Relaxed structures from a DFT study of Ti(N(CH3)2)Cl2 adsorbed on Si-terminated C54-TiSi2(111) precovered with 17.6 Si per nm²

They can include metastable forms and reference structures, such as a clean host or a free molecule. Learned potentials proposed many of the starting structures, and made any amorphous part.

A slab (C2Cl2H6NSi72Ti25), relaxed in rev-vdW-DF2 with the first 30 atoms held:
108
Lattice="11.8869 0 0 -3.2621 11.4608 0 0 0 27.5" pbc="T T F"
Si 0.07 2.651 6
Si 6.014 2.651 6
Si 2.945 6.471 6
Si 8.889 6.471 6
Si -0.123 10.292 6
Si 5.82 10.292 6
Si 3.042 1.896 6.934
Si 8.986 1.896 6.934
Si -0.026 5.716 6.934
Si 5.917 5.716 6.934
Si 2.849 9.536 6.934
Si 8.792 9.536 6.934
Ti 5.072 0.384 7.256
Ti 11.016 0.384 7.256
Ti 2.004 4.204 7.256
Ti 7.947 4.204 7.256
Ti -1.065 8.024 7.256
Ti 4.879 8.024 7.256
Ti -0.968 3.448 8.19
Ti 4.975 3.448 8.19
Ti 1.907 7.269 8.19
Ti 7.85 7.269 8.19
Ti -1.162 11.089 8.19
Ti 4.782 11.089 8.19
Si 1.062 1.936 8.512
Si 7.005 1.936 8.512
Si 3.937 5.757 8.512
Si 9.88 5.757 8.512
Si 0.868 9.577 8.512
Si 6.812 9.577 8.512
Si 4.008 1.208 9.412
Si 9.934 1.203 9.441
Si 0.939 5.03 9.419
Si 6.854 5.019 9.429
Si -2.136 8.844 9.398
Si 3.811 8.865 9.418
Si 2.895 3.472 9.712
Si 8.854 3.483 9.748
Si -0.155 7.275 9.666
Si 5.768 7.282 9.678
Si 2.71 11.122 9.718
Si 8.641 11.088 9.694
Si 2.897 6.538 10.578
Si 8.841 6.501 10.605
Si -0.232 10.297 10.607
Si 0.003 2.712 10.662
Si 5.947 2.701 10.671
Si 5.671 10.307 10.674
Ti 2.018 1.122 10.995
Ti 1.8 8.844 10.995
Ti 7.731 8.771 10.962
Ti 7.949 1.185 11.113
Ti -1.016 5.007 11.072
Ti 4.886 4.995 11.105
Ti 4.878 0.379 11.934
Ti -1.148 8.017 11.884
Ti 4.784 7.978 11.948
Ti 10.909 0.359 11.98
Ti 1.888 4.19 11.995
Si 0.98 6.598 12.035
Si 6.864 6.567 12.025
Si 3.894 2.708 12.073
Ti 7.87 4.194 12.085
Si -2.24 10.289 12.053
Si 9.911 2.731 12.154
Si 3.693 10.341 12.24
Si 0.857 1.966 12.972
Si 6.648 9.659 13.037
Si 3.506 5.917 13.178
Si 9.857 5.875 13.185
Si 0.598 9.62 13.194
Si 6.75 1.819 13.262
Si 2.639 8.127 13.291
Si 8.618 8.13 13.274
Si 2.595 0.254 13.546
Si 8.845 0.432 13.472
Si 5.7 4.174 13.56
Si 0.176 5.191 13.841
Si 7.439 5.813 14.284
Si -0.77 7.869 14.427
Si -2.887 10.991 14.377
Si 4.329 1.545 14.45
Si 10.81 1.508 14.54
Si 9.278 3.481 14.545
Si 3.188 3.628 14.463
Si 5.329 6.886 14.554
Si 4.009 10.433 14.685
Si 0.875 3.244 14.917
Si 5.959 9.029 15.242
Si 7.062 3.146 15.312
Si 1.797 9.077 15.283
Si 9.425 5.72 15.547
Si 8.475 8.905 15.501
Si 1.302 6.745 15.581
Si 6.257 0.95 15.679
Si 3.551 5.658 15.693
H -0.378 4.649 17.017
Ti -1.396 7.764 16.973
N 0.464 6.598 17.268
Cl -0.793 9.901 17.398
C 0.247 5.201 17.73
H 1.217 4.682 17.836
H 1.5 8.31 18.034
C 1.251 7.286 18.335
H 2.185 6.729 18.527
H -0.264 5.212 18.704
Cl 9.292 7.046 18.74
H 0.659 7.318 19.263

A slab (C2Cl2H6NSi72Ti25), relaxed in rev-vdW-DF2 with the first 30 atoms held:
108
Lattice="11.8869 0 0 -3.2621 11.4608 0 0 0 27.5" pbc="T T F"
Si 0.07 2.651 6
Si 6.014 2.651 6
Si 2.945 6.471 6
Si 8.889 6.471 6
Si -0.123 10.292 6
Si 5.82 10.292 6
Si 3.042 1.896 6.934
Si 8.986 1.896 6.934
Si -0.026 5.716 6.934
Si 5.917 5.716 6.934
Si 2.849 9.536 6.934
Si 8.792 9.536 6.934
Ti 5.072 0.384 7.256
Ti 11.016 0.384 7.256
Ti 2.004 4.204 7.256
Ti 7.947 4.204 7.256
Ti -1.065 8.024 7.256
Ti 4.879 8.024 7.256
Ti -0.968 3.448 8.19
Ti 4.975 3.448 8.19
Ti 1.907 7.269 8.19
Ti 7.85 7.269 8.19
Ti -1.162 11.089 8.19
Ti 4.782 11.089 8.19
Si 1.062 1.936 8.512
Si 7.005 1.936 8.512
Si 3.937 5.757 8.512
Si 9.88 5.757 8.512
Si 0.868 9.577 8.512
Si 6.812 9.577 8.512
Si 4.005 1.204 9.407
Si 9.942 1.214 9.439
Si 0.934 5.028 9.436
Si 6.866 5.017 9.418
Si -2.125 8.848 9.426
Si 3.802 8.854 9.418
Si 2.905 3.451 9.724
Si 8.848 3.483 9.727
Si -0.15 7.279 9.71
Si 5.747 7.284 9.669
Si 2.709 11.114 9.687
Si 8.64 11.092 9.713
Si 5.915 2.676 10.618
Si 2.887 6.529 10.595
Si 8.84 6.502 10.615
Si -0.237 10.286 10.627
Si 5.698 10.334 10.631
Si 0 2.716 10.651
Ti 2.042 1.128 11.005
Ti 4.872 4.965 11.013
Ti 1.808 8.835 11.042
Ti 7.723 8.783 10.955
Ti 7.946 1.208 11.093
Ti -1 5.029 11.136
Ti 4.915 0.334 11.895
Ti -1.176 8.007 11.94
Ti 10.855 0.375 12.009
Ti 1.895 4.145 11.987
Ti 7.838 4.209 12.037
Si 6.794 6.535 11.958
Ti 4.755 7.991 11.973
Si 9.893 2.764 12.132
Si 1.015 6.604 12.107
Si -2.232 10.308 12.149
Si 3.734 10.381 12.087
Si 3.968 2.673 12.196
Si 0.836 1.884 12.959
Si 3.571 5.891 13.064
Si 6.634 9.677 13.061
Si 6.583 1.903 13.198
Si 8.513 8.07 13.246
Si 0.597 9.61 13.196
Si 9.704 5.807 13.255
Si 2.76 0.313 13.488
Si 8.696 0.465 13.498
Si 5.63 4.172 13.495
Si 2.689 8.358 13.485
Si 0.051 5.168 13.734
Si 7.355 5.857 14.287
Si -2.878 11.158 14.372
Si 10.59 1.669 14.457
Si 8.924 3.399 14.467
Si 3.369 3.599 14.485
Si 3.812 10.415 14.549
Si 5.227 6.843 14.567
Si 1.004 3.342 14.718
Si 1.422 6.814 14.859
Si -1.829 7.71 15.144
Si 5.701 9.011 15.196
Si 3.594 1.407 15.348
Si 5.928 0.876 15.403
Si 8.115 9.168 15.422
Si 6.766 3.076 15.479
Si 0.259 8.797 15.465
Si 9.245 5.485 15.733
Si 3.411 5.685 15.673
Ti 0.34 1.551 16.5
N 2.529 1.306 16.891
H -0.965 10.645 16.984
H 2.853 3.372 17.366
C 2.656 0.007 17.615
Cl -0.345 3.338 17.709
Cl 7.822 11.416 17.654
C 2.964 2.386 17.835
H 0.448 11.271 17.877
H 4.021 2.239 18.117
H 2.059 0.04 18.538
H 2.346 2.352 18.744

A slab (C2Cl2H6NSi72Ti25), relaxed in rev-vdW-DF2 with the first 30 atoms held:
108
Lattice="11.8869 0 0 -3.2621 11.4608 0 0 0 27.5" pbc="T T F"
Si 0.07 2.651 6
Si 6.014 2.651 6
Si 2.945 6.471 6
Si 8.889 6.471 6
Si -0.123 10.292 6
Si 5.82 10.292 6
Si 3.042 1.896 6.934
Si 8.986 1.896 6.934
Si -0.026 5.716 6.934
Si 5.917 5.716 6.934
Si 2.849 9.536 6.934
Si 8.792 9.536 6.934
Ti 5.072 0.384 7.256
Ti 11.016 0.384 7.256
Ti 2.004 4.204 7.256
Ti 7.947 4.204 7.256
Ti -1.065 8.024 7.256
Ti 4.879 8.024 7.256
Ti -0.968 3.448 8.19
Ti 4.975 3.448 8.19
Ti 1.907 7.269 8.19
Ti 7.85 7.269 8.19
Ti -1.162 11.089 8.19
Ti 4.782 11.089 8.19
Si 1.062 1.936 8.512
Si 7.005 1.936 8.512
Si 3.937 5.757 8.512
Si 9.88 5.757 8.512
Si 0.868 9.577 8.512
Si 6.812 9.577 8.512
Si 3.988 1.208 9.405
Si 9.953 1.215 9.431
Si 0.945 5.032 9.434
Si 6.864 5.019 9.415
Si -2.138 8.837 9.403
Si 3.791 8.851 9.421
Si 2.903 3.454 9.713
Si 8.854 3.488 9.75
Si -0.138 7.275 9.702
Si 5.742 7.285 9.7
Si 2.698 11.118 9.692
Si 8.642 11.087 9.688
Si 5.927 2.684 10.603
Si 2.88 6.536 10.63
Si 8.827 6.48 10.618
Si -0.242 10.296 10.608
Si 5.705 10.319 10.643
Si 0 2.711 10.663
Ti 7.729 8.769 10.95
Ti 2.035 1.141 11.036
Ti 4.886 4.97 11.021
Ti 7.956 1.196 11.052
Ti -0.981 5.026 11.142
Ti 1.803 8.854 11.058
Ti 4.867 0.328 11.906
Ti 10.865 0.397 11.945
Ti -1.214 8.012 11.888
Ti 1.927 4.185 11.968
Si 6.825 6.534 12.024
Si -2.275 10.311 12.024
Si 3.977 2.674 12.146
Ti 7.805 4.179 12.067
Ti 4.766 7.99 12.062
Si 3.718 10.408 12.084
Si 9.888 2.767 12.156
Si 0.994 6.648 12.179
Si 0.855 1.955 13.029
Si 6.626 1.876 13.104
Si 3.568 5.888 13.076
Si 6.709 9.712 13.054
Si 9.789 5.878 13.218
Si 0.476 9.587 13.206
Si 8.53 8.08 13.296
Si 8.733 0.461 13.438
Si 5.593 4.151 13.525
Si 2.61 8.39 13.528
Si 2.59 0.284 13.616
Si 0.081 5.024 13.745
Si -3.013 11.067 14.248
Si 7.462 5.814 14.341
Si 3.292 3.64 14.354
Si 10.703 1.597 14.504
Si 9.114 3.502 14.482
Si -1.085 7.96 14.521
Si 3.856 10.374 14.523
Si 5.265 6.768 14.636
Si 1.366 6.809 14.862
Si 0.843 3.241 14.995
Si 5.708 8.99 15.089
Si 6.084 0.922 15.274
Si 3.769 1.374 15.331
Si 6.923 3.133 15.332
Si 8.165 9.085 15.457
Si 9.543 5.634 15.638
Si 0.724 8.998 15.649
Si 3.341 5.747 15.708
H 1.052 1.014 16.553
Ti 2.824 3.504 16.915
N 3.114 1.3 17.051
H -1.359 11.005 17.128
C 1.802 0.636 17.261
H 5.053 1.2 17.941
Cl 4.863 3.827 17.895
H 0.839 11.137 18.001
C 4.052 0.776 18.077
H 1.451 0.847 18.283
Cl 1.151 4.06 18.295
H 3.688 1.057 19.077
